Relaxed point defects in TiTa3N4 (P-6m2)

Each is one defect in a periodic cell, named by the atoms that it adds and removes. Nearby atoms may have rearranged, and its site needn't be the most stable one. Unless it was free, the lattice is the bulk crystal's, which may come from another functional.

Li in place of one Ta atom (LiN36Ta26Ti9, net moment 3.3 μB), relaxed in r2SCAN:
72
Lattice="8.7775 5.0677 0 -8.7775 5.0677 0 2.9258 5.0677 8.5202" pbc="T T T"
Ta -1.442 2.489 0.002
Li 1.46 2.536 0
Ta 5.834 5.047 -0.001
Ta -5.801 5.058 0.003
Ti -2.903 5.055 0
Ti 2.895 5.115 0.003
Ta 1.472 7.627 0.001
Ta 4.378 7.608 0.008
N -0.074 1.642 1.437
N -4.379 4.22 1.426
N -1.441 4.21 1.398
N 4.367 4.206 1.397
N 1.466 4.31 1.436
N -5.784 6.717 1.424
N -2.921 6.748 1.414
N -0.003 6.763 1.415
N 2.927 6.763 1.425
N 5.843 6.757 1.424
N -1.468 9.29 1.414
N 1.467 9.318 1.4
Ta 1.448 2.543 2.742
Ta 5.836 5.049 2.844
Ta 0.004 5.055 2.833
Ti 2.917 5.074 2.838
Ta -4.376 7.605 2.835
Ta -1.475 7.614 2.838
Ta 1.476 7.624 2.845
Ta 7.326 7.603 2.838
Ti -0.006 10.141 2.831
Ta 2.933 10.121 2.841
Ti -2.919 5.061 2.851
Ta 4.373 7.605 2.871
N 1.462 4.218 4.234
N -5.859 6.764 4.237
N 8.786 6.759 4.235
N 4.379 4.229 4.26
N -2.929 6.753 4.26
N 0.001 6.757 4.26
N 2.93 6.761 4.286
N 5.842 6.76 4.283
N -1.461 9.296 4.26
N 1.46 9.297 4.258
N 4.391 9.283 4.286
N 7.308 9.29 4.263
Ta 1.451 12.681 5.65
Ta -0.013 5.045 5.675
Ti 2.916 5.072 5.682
Ta -4.38 7.624 5.676
Ta -1.48 7.606 5.682
Ta 1.476 7.604 5.687
Ta 7.331 7.603 5.68
Ta -2.922 10.122 5.686
Ti 0.009 10.133 5.67
Ta 2.93 10.125 5.682
Ti 5.844 10.138 5.689
Ta 4.374 7.61 5.778
N 2.852 6.71 7.084
N 5.92 6.718 7.097
N -0.007 6.756 7.105
N -4.385 9.318 7.123
N -1.453 9.29 7.106
N 1.485 9.279 7.122
N 7.293 9.273 7.12
N 10.236 9.287 7.095
N 4.392 9.378 7.083
N 0.007 11.817 7.095
N 2.921 11.832 7.096
N 5.85 11.829 7.107
Ta 2.975 10.14 8.518
Ti 11.647 10.138 8.517
Ta -1.429 12.63 8.517
Ta 1.452 12.675 8.512
